Relaxed surfaces of RbInCl2F2 (P4/mmm)

Miller indices refer to the conventional cell with roughly a = 4.3 Å, c = 8.3 Å. A slab's termination, or an adsorbate's site, needn't be the most stable one. Unless it was free, the lattice is the bulk crystal's, which may come from another functional.

A (001) slab (8 Cl, 8 F, 4 In and 4 Rb atoms), relaxed in r2SCAN+rVV10 with the first 6 atoms held:
24
Lattice="4.1763 0 0 0 8.3525 0 0 0 32.363" pbc="T T F"
Cl 2.088 2.088 14.53
Cl 2.088 6.264 14.53
Rb 0 0 16.182
Rb 0 4.176 16.182
Cl 2.088 2.088 17.833
Cl 2.088 6.264 17.833
Rb 0 0 9.673
Cl 2.088 2.38 9.659
Cl 2.088 5.973 9.659
F 2.088 0 11.811
F 0 1.874 12.085
In 2.088 2.122 12.063
In 2.088 6.231 12.063
F 0 6.479 12.085
F 2.088 4.176 12.332
F 2.088 0 20.031
In 2.088 2.054 20.3
F 0 2.303 20.278
F 0 6.05 20.278
In 2.088 6.298 20.3
F 2.088 4.176 20.552
Cl 2.088 1.796 22.704
Rb 0 4.176 22.69
Cl 2.088 6.556 22.704

A (101) slab (16 Cl, 16 F, 8 In and 8 Rb atoms), relaxed in r2SCAN+rVV10 with the first 18 atoms held:
48
Lattice="8.3525 0 0 0 9.2303 0 0 0 30.7974" pbc="T T F"
Cl 2.088 4.924 12.79
Cl 6.264 4.924 12.79
F 2.088 1.781 13.537
F 6.264 1.781 13.537
Cl 2.088 7.868 14.284
Cl 6.264 7.868 14.284
F 0 0.836 15.399
In 2.088 0.836 15.399
F 4.176 0.836 15.399
In 6.264 0.836 15.399
Rb 0 5.451 15.399
Rb 4.176 5.451 15.399
Cl 2.088 3.034 16.514
Cl 6.264 3.034 16.514
F 2.088 9.122 17.261
F 6.264 9.122 17.261
Cl 2.088 5.979 18.008
Cl 6.264 5.979 18.008
F 0 4.026 7.378
Rb 0 1.488 8.299
In 0 5.038 9.088
Cl 1.747 6.687 9.269
Cl 6.607 6.687 9.269
F 1.38 3.623 9.867
F 6.973 3.623 9.867
Cl 2.32 0.656 10.455
Cl 6.033 0.656 10.455
F 4.176 3.003 11.498
Rb 4.176 7.267 11.465
In 2.079 2.75 11.679
In 6.273 2.75 11.679
Rb 0 8.153 11.844
F 0 2.36 11.892
F 4.176 8.542 18.905
Rb 4.176 2.749 18.954
In 2.097 8.153 19.119
In 6.256 8.153 19.119
Rb 0 3.636 19.332
F 0 7.899 19.3
Cl 1.856 1.016 20.342
Cl 6.496 1.016 20.342
F 2.797 7.28 20.93
F 5.556 7.28 20.93
Cl 2.431 4.215 21.528
Cl 5.923 4.215 21.528
In 4.177 5.865 21.709
Rb 4.176 0.184 22.499
F 4.176 6.876 23.419

A (001) slab (12 Cl, 12 F, 6 In and 6 Rb atoms), relaxed in r2SCAN+rVV10 with the first 14 atoms held:
36
Lattice="4.1763 0 0 0 8.3525 0 0 0 40.5946" pbc="T T F"
Rb 0 0 16.182
Rb 0 4.176 16.182
Cl 2.088 2.088 17.833
Cl 2.088 6.264 17.833
F 2.088 0 20.297
F 0 2.088 20.297
In 2.088 2.088 20.297
F 2.088 4.176 20.297
F 0 6.264 20.297
In 2.088 6.264 20.297
Cl 2.088 2.088 22.762
Cl 2.088 6.264 22.762
Rb 0 0 24.413
Rb 0 4.176 24.413
Rb 0 0 9.668
Cl 2.088 2.404 9.669
Cl 2.088 5.949 9.669
F 2.088 0 11.771
F 0 1.891 12.081
In 2.088 2.121 12.068
In 2.088 6.231 12.068
F 0 6.461 12.081
F 2.088 4.176 12.411
Cl 2.088 1.967 14.528
Cl 2.088 6.386 14.528
Cl 2.088 2.209 26.067
Cl 2.088 6.143 26.067
F 2.088 0 28.183
In 2.088 2.055 28.526
F 0 2.285 28.513
F 0 6.067 28.513
In 2.088 6.298 28.526
F 2.088 4.176 28.823
Cl 2.088 1.773 30.926
Rb 0 4.176 30.926
Cl 2.088 6.58 30.926
